Relaxed structures from a DFT study of an O vacancy near the interface of amorphous HfO2 on amorphous InGa3Zn2O8

They can include metastable forms and reference structures, such as a clean host or a free molecule. Learned potentials proposed many of the starting structures, and made any amorphous part.

A reaction's end (Ga30H2Hf40In10O159Zn20), relaxed in r2SCAN:
261
Lattice="11 0 0 0 11 0 0 0 25.96" pbc="T T T"
Ga 0.866 4.821 0.224
O 0.631 1.318 0.357
Ga 1.831 9.327 0.544
O 4.291 10.981 0.632
O 4.538 5.715 0.702
O 0.616 7.968 0.758
O 10.275 5.798 0.95
O 3.48 8.448 0.896
Zn 4.78 1.88 0.992
In 9.726 2.441 1.085
O 7.685 9.968 1.303
Zn 7.285 0.857 1.718
O 1.851 5.5 1.683
O 7.187 5.866 1.698
Zn 7.098 7.97 1.787
In 9.78 9.837 1.824
O 1.021 10.342 1.892
Ga 1.4 1.294 2.11
O 3.156 2.025 2.143
O 6.239 2.607 2.119
Zn 5.753 4.559 2.131
Ga 4.513 9.77 2.082
O 0.588 3.052 2.339
Ga 0.519 6.768 2.269
O 9.076 7.793 2.273
O 9.324 0.87 2.453
O 8.878 3.716 2.532
Ga 8.898 5.593 2.525
In 3.475 6.769 2.475
Zn 2.66 3.832 2.701
O 5.249 8.076 2.835
O 5.763 0.049 2.97
O 1.704 7.865 3.148
O 4.259 4.908 3.365
O 3.326 10.165 3.435
Zn 7.586 2.815 3.643
O 10.588 5.798 3.554
Zn 4.054 0.998 3.679
Ga 1.484 9.674 3.708
Ga 0.182 4.069 3.871
O 1.165 0.766 4.007
O 10.324 9.652 3.963
O 8.157 6.08 4.252
In 10.082 0.804 4.504
O 1.914 4.278 4.54
In 9.092 7.955 4.465
Ga 6.752 10.662 4.46
Ga 5.485 7.901 4.693
O 7.133 8.897 4.652
O 8.008 1.016 4.907
O 3.461 6.906 4.857
O 10.233 2.972 5.002
O 6.593 3.582 5.053
O 3.691 1.974 5.224
Ga 3.482 5.057 5.157
Ga 7.207 5.207 5.521
O 1.634 9.384 5.581
O 5.875 6.443 5.703
O 5.889 0.242 5.98
In 1.911 1.23 5.973
Zn 5.082 2.883 6.123
Ga 2.779 8.078 6.08
O 4.593 8.719 6.321
O 9.75 7.93 6.438
O 10.819 0.353 6.553
Zn 0.017 9.355 6.679
Ga 7.458 1.133 6.758
Ga 10.464 3.405 6.776
O 4.086 4.5 6.83
Ga 4.753 10.399 7.121
O 1.112 2.708 7.241
O 10.494 5.175 7.212
O 7.885 5.239 7.264
O 3.052 0.067 7.413
Zn 5.669 7.263 7.4
O 6.298 2.34 7.567
O 9.102 2.343 7.565
Ga 9.091 6.651 7.587
O 2.054 7.511 7.685
O 8.312 10.79 7.795
Zn 0.961 5.941 8.025
Ga 9.925 0.666 8.218
O 7.395 7.692 8.244
In 7.686 3.629 8.634
Ga 4.244 4.659 8.723
O 0.386 9.852 8.693
O 5.759 10.443 8.658
Zn 1.871 2.508 8.917
O 4.556 6.652 8.876
Ga 7.439 9.462 8.87
Ga 2.207 10.331 8.881
Zn 5.452 1.516 9.191
O 10.218 6.928 9.163
O 3.8 2.883 9.254
O 2.363 5.462 9.426
Ga 2.857 7.41 9.428
O 3.473 9.188 9.588
O 6.014 4.603 9.657
O 2.006 0.748 10.021
Ga 10.714 8.66 9.996
O 9.895 1.077 10.089
O 7.172 2.04 10.052
In 6.306 6.653 10.189
O 8.935 9.38 10.154
O 8.864 4.182 10.414
O 6.396 8.845 10.536
O 1.025 3.111 10.571
Ga 9.569 5.887 10.592
O 1.362 7.806 10.631
Ga 4.84 9.912 10.709
O 4.894 0.738 10.897
Ga 8.256 0.945 11.033
Ga 1.705 4.771 11.023
Zn 0.495 0.333 11.093
O 8.173 6.89 11.138
In 3.328 1.998 11.28
Zn 7.035 3.472 11.466
O 0.005 5.355 11.646
In 10.235 2.981 11.697
Ga 7.945 8.795 11.682
O 3.188 4.042 11.881
O 5.053 6.651 11.883
O 0.049 9.56 11.865
O 7.703 10.702 12.27
O 4.426 9.384 12.424
O 8.299 2.219 12.498
Ga 4.511 5.082 12.547
Ga 1.132 8.095 12.53
O 10.831 1.144 12.741
H 8.031 5.646 12.745
O 5.939 3.975 12.908
O 2.672 0.976 12.978
O 2.159 6.455 12.965
Zn 5.63 8.066 13.165
H 8.125 5.135 13.284
O 0.592 3.556 13.411
O 10.588 7.411 13.432
O 7.544 8.226 13.377
Zn 10.152 10.348 13.385
Zn 3.377 10.262 13.666
Hf 0.403 5.55 13.771
Hf 7.294 0.77 14.09
Hf 1.262 1.78 14.132
O 2.022 8.701 14.18
O 4.249 5.286 14.443
Zn 8.821 7.247 14.446
O 5.591 1.979 14.697
Hf 3.158 6.989 14.771
O 8.825 10.622 14.754
O 9.754 5.421 14.914
Hf 5.677 3.984 15.019
O 4.902 7.982 14.985
O 0.493 10.927 15.071
O 8.332 2.09 15.315
O 6.061 10.596 15.286
O 1.586 5.702 15.419
O 2.756 2.374 15.487
O 7.292 4.894 15.648
O 3.223 10.56 15.593
O 0.024 2.331 15.746
Hf 9.17 3.86 15.982
Hf 9.815 0.772 16.12
Hf 4.511 0.99 16.129
O 7.938 7.748 16.158
Hf 1.456 9.496 16.194
Hf 6.183 8.829 16.419
O 10.908 7.921 16.645
O 2.646 7.675 16.675
O 5.277 3.852 16.993
Hf 1.754 3.009 17.149
O 10.98 4.256 17.097
Hf 0.905 6.258 17.275
O 5.466 7.143 17.536
O 10.265 10.306 17.464
O 5.883 1.166 17.599
Hf 9.13 8.419 17.734
O 8.482 4.266 17.764
Hf 6.842 5.606 17.76
O 7.56 9.723 17.823
O 9.427 1.804 17.874
O 3.423 1.865 17.885
O 2.141 10.06 17.924
O 4.995 9.647 17.968
O 2.26 4.786 18.088
O 0.944 1.788 18.515
Hf 3.706 8.07 18.476
O 8.235 6.805 18.681
Hf 5.235 2.819 18.795
Hf 10.113 3.631 18.976
O 10.795 5.74 18.984
O 1.666 7.451 19
Hf 10.073 0.39 19.226
Hf 6.409 10.924 19.209
Hf 2.665 0.485 19.334
O 6.071 4.734 19.366
O 10.155 8.402 19.525
O 3.851 6.464 19.729
O 6.903 2.06 19.764
O 4.612 0.91 19.967
Hf 1.806 5.573 20.037
O 3.244 9.409 20.103
O 8.376 10.773 20.094
O 0.767 10.784 20.177
O 8.878 4.488 20.28
O 4.176 3.438 20.441
O 0.756 3.851 20.354
O 9.865 2.042 20.456
Hf 9.473 6.478 20.474
Hf 0.961 8.762 20.555
O 6.148 9.745 20.93
O 2.354 1.597 21.116
Hf 4.771 5.305 21.21
Hf 7.604 3.21 21.275
O 0.436 6.769 21.297
O 8.06 7.679 21.295
Hf 0.538 2.222 21.576
O 2.685 5.57 21.817
Hf 8.118 9.613 21.808
O 6.67 4.883 21.949
Hf 4.377 9.03 21.883
O 10.305 9.446 21.92
Hf 4.2 2.006 22.022
O 5.318 7.168 22.02
O 2.284 8.43 22.165
O 6.225 2.111 22.47
O 9.16 5.719 22.452
O 4.217 10.951 22.504
O 8.699 2.811 22.924
O 4.28 3.964 22.913
Hf 7.258 6.665 22.953
O 0.464 3.457 23.121
Hf 1.636 6.755 23.138
O 0.445 0.905 23.235
O 7.244 8.684 23.484
O 8.703 10.739 23.472
Hf 10.684 10.118 23.761
Hf 9.643 4.386 23.89
O 3.164 1.703 23.994
O 0.301 8.169 23.961
O 4.301 8.909 24.008
Hf 7.1 2.175 24.396
O 5.819 5.946 24.442
O 3.122 6.362 24.421
O 0.314 5.766 24.522
O 6.07 0.285 24.64
Hf 3.917 10.844 24.552
Hf 1.27 2.185 24.671
O 8.502 6.489 24.715
Hf 4.157 4.475 24.817
O 1.918 10.251 24.924
O 8.029 3.891 25.068
Hf 7.51 9.966 25.154
O 5.425 2.971 25.376
Hf 10.184 7.334 25.427
Hf 4.667 7.443 25.372
O 10.671 3.48 25.512
O 2.333 3.814 25.466
O 9.617 9.393 25.509
O 8.209 1.234 25.839
Zn 7.194 5.447 25.816
O 6.332 8.367 25.936

A reaction's end (Ga30H2Hf40In10O159Zn20), relaxed in r2SCAN:
261
Lattice="11 0 0 0 11 0 0 0 25.96" pbc="T T T"
O 6.256 8.441 0.019
Ga 0.847 4.868 0.206
O 0.636 1.369 0.402
Ga 1.808 9.382 0.559
O 4.285 0.01 0.67
O 4.508 5.767 0.737
O 0.52 8.085 0.833
O 3.438 8.48 0.925
Zn 4.772 1.908 0.994
O 10.26 5.846 0.959
In 9.745 2.461 1.113
O 7.691 9.999 1.32
Zn 7.284 0.881 1.721
O 1.83 5.54 1.679
O 7.181 5.885 1.699
Zn 7.085 7.992 1.778
In 9.794 9.847 1.821
O 1.048 10.396 1.936
O 6.223 2.625 2.142
Zn 5.736 4.586 2.091
Ga 4.514 9.79 2.099
Ga 1.414 1.326 2.15
O 3.169 2.055 2.188
Ga 0.508 6.799 2.279
O 9.043 7.822 2.3
O 0.6 3.072 2.401
O 9.351 0.878 2.473
O 8.865 3.726 2.547
Ga 8.897 5.603 2.515
In 3.472 6.788 2.477
Zn 2.648 3.874 2.699
O 5.246 8.095 2.854
O 5.778 0.071 3.008
O 1.708 7.871 3.176
O 4.272 4.922 3.37
O 3.349 10.182 3.472
Zn 7.56 2.838 3.642
O 10.586 5.813 3.562
Zn 4.063 1.027 3.709
Ga 1.508 9.681 3.728
Ga 0.212 4.106 3.933
O 10.343 9.658 3.973
O 1.195 0.772 4.061
O 8.15 6.085 4.237
In 10.111 0.818 4.509
In 9.086 7.963 4.454
Ga 6.762 10.655 4.486
O 1.953 4.316 4.56
Ga 5.489 7.87 4.704
O 7.128 8.887 4.679
O 8.044 0.98 4.923
O 3.507 6.927 4.862
O 10.276 2.966 5.028
O 6.598 3.547 5.097
Ga 3.534 5.071 5.17
O 3.707 1.938 5.303
Ga 7.242 5.18 5.511
O 1.689 9.383 5.605
O 5.891 6.396 5.699
O 5.944 0.232 6.03
In 1.939 1.145 6.032
Ga 2.822 8.068 6.118
Zn 5.099 2.852 6.209
O 4.642 8.698 6.344
O 9.776 7.92 6.403
O 10.851 0.301 6.547
Zn 0.057 9.313 6.674
Ga 7.547 1.101 6.784
Ga 10.488 3.394 6.811
O 4.106 4.5 6.845
O 10.744 5.189 7.01
O 8.089 5.139 7.157
Ga 4.841 10.36 7.175
O 1.08 2.583 7.32
O 3.139 0.017 7.44
Zn 5.714 7.222 7.396
O 9.132 2.251 7.5
Ga 9.307 6.516 7.49
O 6.383 2.3 7.61
O 2.144 7.43 7.697
O 8.383 10.732 7.809
Ga 9.992 0.629 8.225
Zn 1.074 5.82 8.168
O 7.442 7.566 8.208
In 7.78 3.607 8.647
O 0.517 9.821 8.631
O 5.869 10.325 8.686
Ga 4.303 4.658 8.767
Ga 7.565 9.324 8.833
Zn 1.991 2.594 8.921
O 4.626 6.631 8.882
Ga 2.306 10.32 8.93
O 10.418 6.875 9.038
O 3.915 2.859 9.178
Zn 5.597 1.566 9.251
Ga 2.933 7.362 9.447
O 9.542 4.181 9.605
O 6.114 4.595 9.55
O 2.462 5.44 9.578
O 3.549 9.144 9.616
Ga 10.87 8.624 9.918
O 2.015 0.753 9.991
O 9.094 9.089 9.968
O 9.988 1.024 10.082
O 7.391 2.043 10.131
In 6.403 6.602 10.171
Ga 9.76 5.797 10.435
O 6.58 8.785 10.542
O 1.419 7.768 10.606
O 1.386 3.136 10.673
Ga 4.998 9.865 10.661
O 4.905 0.705 10.795
Ga 8.326 0.762 11.128
O 8.299 6.628 11.075
Zn 0.623 0.312 11.226
In 3.357 1.98 11.259
In 10.412 3.031 11.301
Ga 1.94 4.83 11.407
Ga 8.19 8.521 11.631
O 0.021 5.228 11.652
Zn 7.206 3.204 11.77
O 3.603 4.006 11.776
O 5.122 6.668 11.845
O 0.173 9.55 11.883
H 8.848 3.531 12.048
O 8.45 10.287 12.163
O 4.621 9.445 12.414
Ga 1.107 8.004 12.508
O 7.393 1.476 12.64
Ga 4.789 5.078 12.583
O 10.73 1.33 12.688
O 2.125 6.284 12.841
O 2.584 0.883 12.873
O 6.277 4.136 13.077
Zn 5.724 8.063 13.187
O 1.187 3.667 13.319
O 7.624 7.99 13.309
Zn 10.037 10.448 13.342
O 10.565 7.292 13.364
Zn 3.389 10.207 13.572
Hf 0.243 5.432 13.85
H 9.683 4.218 13.957
Hf 1.276 1.86 14.062
O 2.056 8.593 14.074
Hf 7.142 0.852 14.446
O 4.311 5.246 14.434
Zn 8.848 7.267 14.578
Hf 3.147 6.922 14.738
O 5.462 2.068 14.926
O 8.742 10.707 14.895
O 4.899 7.913 14.971
O 0.422 10.929 15.037
Hf 5.777 4.061 15.119
O 8.255 2.228 15.443
O 1.625 5.638 15.377
O 5.859 10.564 15.368
O 2.705 2.245 15.546
O 3.171 10.507 15.476
O 10.996 2.435 15.619
O 10.071 5.868 15.591
O 7.386 5.079 15.663
Hf 9.196 4.019 15.97
Hf 9.82 0.868 16.13
Hf 1.461 9.515 16.124
Hf 4.363 0.933 16.228
O 7.896 7.865 16.19
Hf 6.098 8.83 16.466
O 2.608 7.682 16.618
O 10.912 8.104 16.684
O 5.394 4.06 17.1
Hf 0.686 6.251 17.102
Hf 1.724 3.031 17.161
O 10.951 4.166 17.187
O 10.13 10.405 17.507
O 5.854 1.236 17.627
O 5.417 7.203 17.599
Hf 9.087 8.527 17.749
O 8.437 4.312 17.803
Hf 6.83 5.66 17.836
O 9.433 1.871 17.913
O 3.426 1.962 17.94
O 4.859 9.743 17.934
O 7.443 9.742 17.89
O 2.106 10.162 17.854
O 2.184 4.858 18.033
Hf 3.615 8.11 18.448
O 0.953 1.772 18.506
O 8.217 6.89 18.716
Hf 5.237 2.888 18.817
Hf 10.037 3.67 19.003
O 10.735 5.808 18.953
O 1.607 7.549 18.995
Hf 6.363 10.985 19.223
Hf 10.039 0.44 19.258
Hf 2.627 0.518 19.342
O 6.087 4.799 19.483
O 10.104 8.49 19.553
O 3.793 6.503 19.709
O 6.875 2.128 19.801
Hf 1.753 5.651 19.942
O 4.58 0.958 20.003
O 3.186 9.464 20.096
O 8.321 10.84 20.119
O 0.744 10.828 20.198
O 0.725 3.906 20.34
O 8.848 4.566 20.346
O 9.848 2.093 20.485
O 4.165 3.482 20.458
Hf 9.439 6.556 20.477
Hf 0.928 8.806 20.542
O 6.097 9.784 20.932
O 2.331 1.641 21.131
Hf 4.711 5.367 21.215
Hf 7.535 3.311 21.297
O 0.383 6.83 21.294
O 8.02 7.735 21.332
Hf 0.528 2.294 21.569
O 2.622 5.615 21.771
Hf 8.062 9.676 21.816
Hf 4.333 9.08 21.877
O 10.241 9.504 21.94
Hf 4.177 2.046 22.018
O 6.606 4.952 22.029
O 5.261 7.225 22.032
O 2.256 8.471 22.168
O 6.19 2.172 22.514
O 9.117 5.793 22.527
O 4.196 10.997 22.53
O 8.67 2.851 22.919
O 4.216 4.01 22.923
Hf 7.214 6.733 22.98
O 0.462 3.503 23.139
Hf 1.606 6.792 23.104
O 0.413 0.958 23.253
O 7.147 8.768 23.491
O 8.65 10.797 23.497
Hf 10.638 10.174 23.755
Hf 9.648 4.395 23.862
O 3.153 1.747 24.027
O 0.297 8.23 23.979
O 4.253 8.956 24.022
Hf 7.091 2.238 24.414
O 3.078 6.393 24.425
O 0.283 5.816 24.528
O 5.769 6.003 24.473
Hf 3.911 10.892 24.57
O 6.057 0.351 24.693
Hf 1.26 2.206 24.688
Hf 4.126 4.517 24.813
O 8.416 6.698 24.781
O 8.013 3.985 25.037
O 1.911 10.324 24.961
Hf 7.48 9.996 25.16
O 5.414 3.037 25.412
Hf 10.167 7.386 25.421
Hf 4.614 7.492 25.373
O 10.653 3.516 25.529
O 2.313 3.849 25.488
O 9.595 9.46 25.516
Zn 7.183 5.524 25.806
O 8.203 1.326 25.884

A reaction's end (Ga30H2Hf40In10O159Zn20), relaxed in HSE06:
261
Lattice="11 0 0 0 11 0 0 0 25.96" pbc="T T T"
Ga 0.858 4.837 0.202
O 0.633 1.333 0.37
Ga 1.82 9.335 0.552
O 4.299 10.988 0.632
O 4.526 5.737 0.697
O 0.602 7.981 0.76
O 10.268 5.816 0.938
O 3.472 8.461 0.892
Zn 4.772 1.89 0.998
In 9.736 2.445 1.095
O 7.698 9.979 1.286
Zn 7.289 0.863 1.704
O 1.841 5.503 1.664
O 7.186 5.864 1.698
Zn 7.092 7.974 1.782
In 9.769 9.84 1.834
O 1.004 10.345 1.899
Ga 1.394 1.292 2.124
O 6.239 2.606 2.124
Zn 5.755 4.563 2.148
Ga 4.505 9.777 2.08
O 3.145 2.029 2.15
Ga 0.516 6.767 2.258
O 9.062 7.805 2.289
O 0.583 3.043 2.357
O 9.326 0.875 2.457
O 8.878 3.723 2.523
Ga 8.897 5.6 2.528
In 3.469 6.773 2.458
Zn 2.64 3.841 2.694
O 5.23 8.082 2.834
O 5.758 0.047 2.969
O 1.71 7.862 3.127
O 4.24 4.924 3.353
O 3.311 10.174 3.421
O 10.591 5.791 3.534
Zn 7.594 2.818 3.646
Zn 4.04 1.001 3.68
Ga 1.479 9.667 3.704
Ga 0.175 4.069 3.875
O 1.157 0.761 4.022
O 10.304 9.656 3.961
O 8.174 6.083 4.26
In 10.08 0.8 4.508
O 1.908 4.289 4.537
In 9.068 7.969 4.47
Ga 6.744 10.666 4.456
O 7.114 8.901 4.636
Ga 5.468 7.902 4.689
O 8.007 1.008 4.911
O 3.463 6.914 4.857
O 10.233 2.97 5.005
O 6.584 3.604 5.037
Ga 3.471 5.07 5.147
O 3.69 1.956 5.243
Ga 7.21 5.217 5.523
O 1.615 9.355 5.567
O 5.884 6.457 5.699
O 5.888 0.235 5.98
In 1.907 1.232 5.976
Zn 5.083 2.897 6.119
Ga 2.777 8.078 6.08
O 4.586 8.723 6.313
O 9.734 7.928 6.432
O 10.805 0.35 6.559
Zn 0.01 9.353 6.684
Ga 7.447 1.124 6.757
Ga 10.46 3.406 6.776
O 4.082 4.515 6.817
Ga 4.748 10.398 7.117
O 1.099 2.691 7.24
O 10.502 5.173 7.208
O 7.896 5.232 7.26
O 3.039 0.045 7.399
Zn 5.668 7.267 7.399
O 6.306 2.341 7.563
O 9.099 2.356 7.573
Ga 9.097 6.644 7.584
O 2.063 7.498 7.679
O 8.3 10.797 7.801
Zn 0.963 5.936 8.034
Ga 9.905 0.684 8.211
O 7.393 7.691 8.242
In 7.679 3.632 8.639
O 5.757 10.434 8.648
Ga 4.248 4.665 8.714
O 0.401 9.828 8.698
Zn 1.874 2.519 8.915
O 4.554 6.657 8.881
Ga 7.439 9.455 8.865
Ga 2.208 10.332 8.881
Zn 5.458 1.524 9.195
O 3.8 2.893 9.247
O 10.21 6.915 9.169
O 2.366 5.461 9.432
Ga 2.854 7.411 9.42
O 6.015 4.622 9.628
O 3.462 9.188 9.597
O 1.999 0.75 10.015
Ga 10.718 8.645 9.992
O 9.884 1.069 10.082
O 7.164 2.062 10.072
O 8.939 9.367 10.15
In 6.301 6.653 10.191
O 8.866 4.177 10.43
O 6.396 8.843 10.526
O 1.029 3.119 10.571
Ga 9.565 5.881 10.602
O 1.364 7.789 10.631
Ga 4.841 9.908 10.701
O 4.871 0.731 10.878
Ga 8.256 0.966 11.039
Ga 1.718 4.771 11.031
Zn 0.478 0.317 11.072
O 8.166 6.886 11.13
In 3.32 1.991 11.266
Zn 7.086 3.492 11.497
In 10.26 2.978 11.703
O 0.009 5.348 11.65
Ga 7.942 8.803 11.667
O 3.208 4.032 11.867
O 5.079 6.622 11.899
O 0.057 9.541 11.863
O 7.688 10.722 12.261
O 4.445 9.38 12.416
O 8.342 2.225 12.501
Ga 1.133 8.073 12.525
Ga 4.529 5.056 12.556
O 10.866 1.14 12.735
H 7.971 5.737 12.785
O 5.955 3.958 12.932
O 2.697 0.986 12.978
O 2.161 6.436 12.965
Zn 5.643 8.06 13.163
H 8.046 5.243 13.344
O 0.621 3.548 13.404
O 10.602 7.397 13.442
O 7.559 8.247 13.36
Zn 10.197 10.353 13.395
Zn 3.38 10.255 13.644
Hf 0.405 5.536 13.774
Hf 7.305 0.751 14.099
Hf 1.284 1.777 14.131
O 2.035 8.683 14.167
O 4.25 5.263 14.446
Zn 8.826 7.253 14.435
O 5.606 1.97 14.729
O 8.845 10.627 14.745
Hf 3.162 6.97 14.766
O 9.749 5.381 14.891
Hf 5.68 3.971 15.039
O 4.91 7.954 14.983
O 0.505 10.916 15.077
O 8.351 2.077 15.319
O 6.074 10.584 15.291
O 1.585 5.704 15.421
O 2.77 2.36 15.496
O 3.235 10.544 15.577
O 0.05 2.324 15.746
O 7.297 4.874 15.669
Hf 9.171 3.848 15.994
Hf 9.832 0.769 16.118
Hf 4.518 0.964 16.139
O 7.955 7.761 16.149
Hf 1.488 9.48 16.18
Hf 6.184 8.809 16.424
O 2.656 7.664 16.672
O 10.919 7.922 16.659
O 5.301 3.872 17.024
Hf 1.757 3 17.149
O 10.981 4.252 17.1
Hf 0.908 6.253 17.279
O 5.482 7.13 17.548
O 10.221 10.306 17.471
O 5.885 1.159 17.608
Hf 9.127 8.411 17.74
O 8.491 4.262 17.777
Hf 6.838 5.571 17.783
O 7.538 9.688 17.84
O 9.45 1.815 17.865
O 3.43 1.86 17.883
O 2.138 10.062 17.912
O 4.982 9.636 17.952
O 2.253 4.78 18.087
O 0.958 1.776 18.514
Hf 3.713 8.052 18.479
O 8.241 6.793 18.682
Hf 5.234 2.801 18.809
Hf 10.123 3.633 18.984
O 10.807 5.73 18.994
O 1.676 7.44 18.998
Hf 10.079 0.397 19.222
Hf 6.407 10.912 19.21
Hf 2.662 0.478 19.33
O 6.098 4.696 19.402
O 10.159 8.384 19.528
O 3.852 6.439 19.724
O 6.896 2.044 19.777
O 4.606 0.904 19.962
Hf 1.807 5.566 20.038
O 3.251 9.396 20.094
O 8.381 10.765 20.082
O 0.769 10.771 20.165
O 8.891 4.481 20.294
O 9.888 2.036 20.449
O 0.765 3.842 20.36
O 4.18 3.434 20.453
Hf 9.473 6.478 20.474
Hf 0.957 8.755 20.55
O 6.152 9.749 20.931
O 2.355 1.587 21.115
Hf 4.759 5.305 21.229
Hf 7.572 3.236 21.268
O 0.44 6.768 21.297
O 8.066 7.683 21.301
Hf 0.545 2.217 21.578
O 2.681 5.577 21.82
Hf 8.123 9.616 21.802
Hf 4.378 9.038 21.884
O 10.309 9.45 21.918
Hf 4.193 2.006 22.029
O 6.656 4.902 21.967
O 5.309 7.177 22.014
O 2.285 8.434 22.155
O 6.214 2.132 22.478
O 9.15 5.728 22.459
O 4.22 10.957 22.511
O 8.68 2.823 22.905
O 4.267 3.966 22.919
Hf 7.252 6.68 22.955
O 0.454 3.447 23.126
Hf 1.637 6.769 23.133
O 0.445 0.908 23.244
O 7.23 8.701 23.472
O 8.708 10.732 23.469
Hf 10.685 10.121 23.758
Hf 9.644 4.379 23.872
O 3.156 1.702 23.997
O 0.311 8.179 23.962
O 4.293 8.919 24.006
Hf 7.09 2.197 24.399
O 5.808 5.963 24.444
O 3.118 6.373 24.421
O 0.307 5.773 24.509
O 6.077 0.3 24.645
Hf 3.918 10.85 24.557
Hf 1.266 2.191 24.68
O 8.489 6.535 24.714
Hf 4.151 4.493 24.817
O 1.922 10.263 24.941
O 8.022 3.918 25.038
Hf 7.512 9.97 25.143
O 5.415 2.991 25.384
Hf 10.184 7.342 25.418
Hf 4.66 7.456 25.372
O 10.664 3.488 25.517
O 2.326 3.825 25.456
O 9.619 9.397 25.501
O 8.212 1.272 25.84
Zn 7.203 5.47 25.809
O 6.323 8.383 25.937
